Relaxed structures: Fm-3m CaSe(100) on Pnnm RuSb2(101)

5 cells of CaSe(100) on 2 of RuSb2(101), with [031] along [1-1-1]; the film is strained by +2.2% and +1.2% in the plane and −0.4% along its normal. The learned potential PET-MAD placed the film on the substrate, for up to three pairs of terminations. DFT then relaxed up to 6 Å on each side of the interface, with the rest of the substrate held and the rest of the film rigid, and the same atoms of each slab alone.

The interface (35 Ca, 32 Ru, 64 Sb and 35 Se atoms), relaxed in r2SCAN+rVV10:
166
Lattice="6.6964 6.7652 0 -6.6964 6.7652 0 0 0 56" pbc="T T F"
Sb 2.377 2.922 7.551
Sb -5.718 6.298 7.559
Sb 0.979 6.298 7.559
Sb 2.377 9.687 7.551
Ru 0.081 3.941 8.11
Ru -3.424 7.328 8.113
Ru 3.272 7.328 8.113
Ru 0.081 10.707 8.11
Sb -0.964 1.546 8.328
Sb -2.373 4.936 8.322
Sb 4.323 4.936 8.322
Sb -0.964 8.311 8.328
Sb 0.96 4.754 10.349
Sb 0.96 11.519 10.349
Sb -4.303 8.145 10.35
Sb 2.394 8.145 10.35
Ru -0.013 2.309 10.844
Ru -3.334 5.695 10.844
Ru 3.362 5.695 10.844
Ru -0.013 9.074 10.844
Sb -2.395 3.307 11.303
Sb -0.946 6.682 11.303
Sb 5.75 6.682 11.303
Sb -2.395 10.072 11.303
Sb 0.948 3.236 13.119
Sb -4.296 6.618 13.119
Sb 2.4 6.618 13.119
Sb 0.948 10.001 13.119
Ru 0 0.809 13.633
Ru -3.348 4.191 13.633
Ru 3.348 4.191 13.633
Ru 0 7.574 13.633
Sb -0.948 5.147 14.146
Sb -2.4 8.53 14.146
Sb 4.296 8.53 14.146
Sb -0.948 11.912 14.146
Sb 0.948 1.721 15.94
Sb -4.296 5.103 15.94
Sb 2.4 5.103 15.94
Sb 0.948 8.486 15.94
Ru 0 6.059 16.453
Ru -3.348 9.442 16.453
Ru 3.348 9.442 16.453
Ru 0 12.824 16.453
Sb -0.948 3.632 16.966
Sb -2.4 7.015 16.966
Sb 4.296 7.015 16.966
Sb -0.948 10.398 16.966
Sb 2.4 3.589 18.76
Sb -5.748 6.971 18.76
Sb 0.948 6.971 18.76
Sb 2.4 10.354 18.76
Ru 0 4.544 19.273
Ru -3.348 7.927 19.273
Ru 3.348 7.927 19.273
Ru 0 11.31 19.273
Sb -0.948 2.118 19.787
Sb -2.4 5.5 19.787
Sb 4.296 5.5 19.787
Sb -0.948 8.883 19.787
Sb 0.948 5.456 21.58
Sb -4.296 8.839 21.58
Sb 2.4 8.839 21.58
Sb 0.948 12.222 21.58
Ru 0 3.03 22.093
Ru -3.348 6.412 22.093
Ru 3.348 6.412 22.093
Ru 0 9.795 22.093
Sb -2.4 3.985 22.607
Sb -0.948 7.368 22.607
Sb 5.748 7.368 22.607
Sb -2.4 10.751 22.607
Sb 0.949 3.91 24.423
Sb -4.311 7.294 24.399
Sb 2.4 7.294 24.428
Sb 0.97 10.675 24.407
Ru 0.014 1.519 24.872
Ru 3.319 4.897 24.862
Ru -3.341 4.904 24.962
Ru 0.013 8.267 24.968
Sb 5.737 5.825 25.285
Sb -2.4 9.224 25.332
Sb -2.396 2.464 25.433
Sb -0.931 5.858 25.485
Sb 1.034 2.266 27.299
Sb -4.349 5.721 27.323
Sb 2.392 5.683 27.326
Sb 0.978 9.076 27.36
Ru -3.289 10.093 27.545
Ru -0.049 13.468 27.494
Ru 3.351 10.133 27.788
Ru -0.011 6.702 27.892
Sb 4.361 7.651 28.006
Sb -0.923 4.188 28.098
Sb -1.028 11.154 28.095
Sb -2.407 7.737 28.194
Ca -5.926 6.695 30.533
Se 0.887 6.727 30.535
Se 2.325 10.704 30.469
Ca 2.325 4.01 30.568
Ca -0.423 9.335 30.731
Se -0.386 2.794 30.811
Ca -1.804 5.396 30.852
Se -3.178 7.982 30.876
Ca 3.598 8.114 30.908
Se 4.915 5.317 30.984
Ca -0.377 2.647 33.713
Se 2.266 3.993 33.681
Se -1.764 5.346 33.733
Se -5.765 6.686 33.652
Ca 0.92 6.662 33.672
Se 3.584 8.064 33.743
Se -0.379 9.36 33.68
Ca 2.255 10.77 33.662
Ca 4.959 5.314 33.771
Ca -3.111 8.054 33.76
Se -0.412 2.631 36.645
Ca 2.267 3.984 36.645
Ca -1.751 5.337 36.645
Se 4.945 5.337 36.645
Ca -5.769 6.69 36.645
Se 0.928 6.69 36.645
Se -3.09 8.043 36.645
Ca 3.606 8.043 36.645
Ca -0.412 9.396 36.645
Se 2.267 10.749 36.645
Ca -0.412 2.631 39.593
Se 2.267 3.984 39.593
Se -1.751 5.337 39.593
Ca 4.945 5.337 39.593
Se -5.769 6.69 39.593
Ca 0.928 6.69 39.593
Ca -3.09 8.043 39.593
Se 3.606 8.043 39.593
Se -0.412 9.396 39.593
Ca 2.267 10.749 39.593
Se -0.412 2.631 42.542
Ca 2.267 3.984 42.542
Ca -1.751 5.337 42.542
Se 4.945 5.337 42.542
Ca -5.769 6.69 42.542
Se 0.928 6.69 42.542
Se -3.09 8.043 42.542
Ca 3.606 8.043 42.542
Ca -0.412 9.396 42.542
Se 2.267 10.749 42.542
Ca -0.411 2.633 45.506
Se 2.264 3.985 45.464
Se -1.753 5.338 45.464
Ca 4.947 5.339 45.506
Se -5.771 6.691 45.464
Ca 0.929 6.692 45.506
Ca -3.089 8.045 45.506
Se 3.604 8.044 45.464
Se -0.414 9.397 45.464
Ca 2.268 10.751 45.506
Ca 2.266 3.985 48.342
Ca -1.751 5.338 48.342
Ca -5.769 6.691 48.342
Ca 3.606 8.044 48.342
Ca -0.412 9.397 48.342
Se -0.412 2.632 48.453
Se 4.945 5.338 48.453
Se 0.927 6.691 48.453
Se -3.091 8.044 48.453
Se 2.266 10.751 48.453

The strained slab of Fm-3m CaSe(100) alone (35 Ca and 35 Se atoms), relaxed in r2SCAN+rVV10:
70
Lattice="6.6964 6.7652 0 -6.6964 6.7652 0 0 0 30.72" pbc="T T F"
Se -0.403 2.596 6.501
Se 4.953 5.301 6.501
Se 0.936 6.655 6.501
Se -3.082 8.008 6.502
Se 2.275 10.715 6.502
Ca 2.273 3.949 6.612
Ca -1.744 5.303 6.612
Ca -5.76 6.655 6.613
Ca 3.615 8.007 6.613
Ca -0.403 9.362 6.614
Ca -0.403 2.595 9.447
Ca 4.953 5.301 9.446
Ca 0.936 6.653 9.447
Ca -3.082 8.007 9.447
Ca 2.275 10.714 9.447
Se 2.273 3.949 9.488
Se -1.744 5.303 9.488
Se -5.763 6.655 9.489
Se 3.613 8.008 9.488
Se -0.404 9.362 9.488
Se -0.402 2.595 12.412
Ca 2.276 3.948 12.412
Ca -1.742 5.301 12.412
Se 4.955 5.301 12.412
Ca -5.76 6.654 12.412
Se 0.937 6.654 12.412
Se -3.081 8.008 12.412
Ca 3.615 8.008 12.412
Ca -0.402 9.361 12.412
Se 2.276 10.713 12.412
Ca -0.402 2.595 15.36
Se 2.276 3.948 15.36
Se -1.742 5.301 15.36
Ca 4.955 5.301 15.36
Se -5.76 6.654 15.36
Ca 0.937 6.654 15.36
Ca -3.081 8.008 15.36
Se 3.615 8.008 15.36
Se -0.402 9.361 15.36
Ca 2.276 10.713 15.36
Se -0.402 2.595 18.308
Ca 2.276 3.948 18.308
Ca -1.742 5.301 18.308
Se 4.955 5.301 18.308
Ca -5.76 6.654 18.308
Se 0.937 6.654 18.308
Se -3.081 8.008 18.308
Ca 3.615 8.008 18.308
Ca -0.402 9.361 18.308
Se 2.276 10.713 18.308
Se 2.274 3.949 21.231
Se -1.744 5.302 21.231
Se -5.762 6.655 21.231
Se 3.613 8.008 21.231
Se -0.405 9.361 21.231
Ca -0.401 2.597 21.273
Ca 4.956 5.303 21.273
Ca 0.938 6.656 21.273
Ca -3.08 8.009 21.273
Ca 2.277 10.715 21.273
Ca 2.276 3.949 24.109
Ca -1.742 5.302 24.109
Ca -5.76 6.655 24.109
Ca 3.615 8.008 24.109
Ca -0.403 9.361 24.109
Se -0.403 2.596 24.219
Se 4.954 5.303 24.219
Se 0.936 6.656 24.219
Se -3.082 8.009 24.219
Se 2.276 10.715 24.219
